Relaxed structures: Ra2YBiO6

In Ra2YBiO6, every Bi atom was replaced by P, As or Sb. Each began in the structure of Ra2YBiO6, and the atoms and the lattice relaxed within its symmetry.

Ra2YBiO6 (C2/m), relaxed in BEEF-vdW (VASP):
{"group": "C2/m", "cell": {"a": 10.763, "b": 6.213, "c": 6.218, "beta": 125.29}, "sites": [["Bi", "2d", 0, 0.5, 0.5], ["O", "4i", 0.2438, 0.5, 0.7281], ["O", "8j", 0.0079, 0.2561, 0.7516], ["Ra", "4i", 0.25, 0, 0.75], ["Y", "2a", 0, 0, 0]]}

Ra2YBiO6 (C2/m), relaxed in r2SCAN (our DFT code):
{"group": "C2/m", "cell": {"a": 10.634, "b": 6.14, "c": 6.142, "beta": 125.28}, "sites": [["Bi", "2d", 0, 0.5, 0.5], ["O", "4i", 0.2425, 0.5, 0.7567], ["O", "8j", 0.0071, 0.2574, 0.2646], ["Ra", "4i", 0.25, 0, 0.7499], ["Y", "2a", 0, 0, 0]]}

Ra2YPO6 (Fm-3m), relaxed in BEEF-vdW (VASP):
{"group": "Fm-3m", "cell": {"a": 8.211}, "sites": [["O", "24e", 0, 0, 0.282], ["P", "4b", 0, 0, 0.5], ["Ra", "8c", 0.25, 0.25, 0.25], ["Y", "4a", 0, 0, 0]]}

Ra2YPO6 (Fm-3m), relaxed in r2SCAN (our DFT code):
{"group": "Fm-3m", "cell": {"a": 8.137}, "sites": [["O", "24e", 0, 0, 0.2825], ["P", "4b", 0, 0, 0.5], ["Ra", "8c", 0.25, 0.25, 0.25], ["Y", "4a", 0, 0, 0]]}

Ra2YAsO6 (Fm-3m), relaxed in BEEF-vdW (VASP):
{"group": "Fm-3m", "cell": {"a": 8.399}, "sites": [["As", "4b", 0, 0, 0.5], ["O", "24e", 0, 0, 0.2719], ["Ra", "8c", 0.25, 0.25, 0.25], ["Y", "4a", 0, 0, 0]]}

Ra2YAsO6 (Fm-3m), relaxed in r2SCAN (our DFT code):
{"group": "Fm-3m", "cell": {"a": 8.302}, "sites": [["As", "4b", 0, 0, 0.5], ["O", "24e", 0, 0, 0.2735], ["Ra", "8c", 0.25, 0.25, 0.25], ["Y", "4a", 0, 0, 0]]}

Ra2YSbO6 (Fm-3m), relaxed in BEEF-vdW (VASP):
{"group": "Fm-3m", "cell": {"a": 8.607}, "sites": [["O", "24e", 0, 0, 0.2636], ["Ra", "8c", 0.25, 0.25, 0.25], ["Sb", "4b", 0, 0, 0.5], ["Y", "4a", 0, 0, 0]]}

Ra2YSbO6 (Fm-3m), relaxed in r2SCAN (our DFT code):
{"group": "Fm-3m", "cell": {"a": 8.521}, "sites": [["O", "24e", 0, 0, 0.2644], ["Ra", "8c", 0.25, 0.25, 0.25], ["Sb", "4b", 0, 0, 0.5], ["Y", "4a", 0, 0, 0]]}

Ra2YSbO6 (Immm), held on the lattice of Ra2YBiO6, relaxed in PBEsol (our DFT code):
{"group": "Immm", "cell": {"a": 6.107, "b": 6.111, "c": 8.635}, "sites": [["O", "4i", 0, 0, 0.2638], ["O", "8n", 0.2362, 0.2361, 0.5], ["Ra", "4j", 0, 0.5, 0.2499], ["Sb", "2c", 0, 0, 0.5], ["Y", "2a", 0, 0, 0]]}

Ra2YSbO6 (Immm), held on the lattice of Ra2YBiO6, relaxed in BEEF-vdW (VASP):
{"group": "Immm", "cell": {"a": 6.214, "b": 6.216, "c": 8.787}, "sites": [["O", "4i", 0, 0, 0.2645], ["O", "8n", 0.2354, 0.2356, 0.5], ["Ra", "4j", 0, 0.5, 0.2501], ["Sb", "2c", 0, 0, 0.5], ["Y", "2a", 0, 0, 0]]}

Ra2YSbO6 (started in Immm), held on the lattice of Ra2YBiO6, relaxed in r2SCAN (our DFT code):
{"group": "Fm-3m", "cell": {"a": 8.684}, "sites": [["O", "24e", 0, 0, 0.2654], ["Ra", "8c", 0.25, 0.25, 0.25], ["Sb", "4b", 0, 0, 0.5], ["Y", "4a", 0, 0, 0]]}
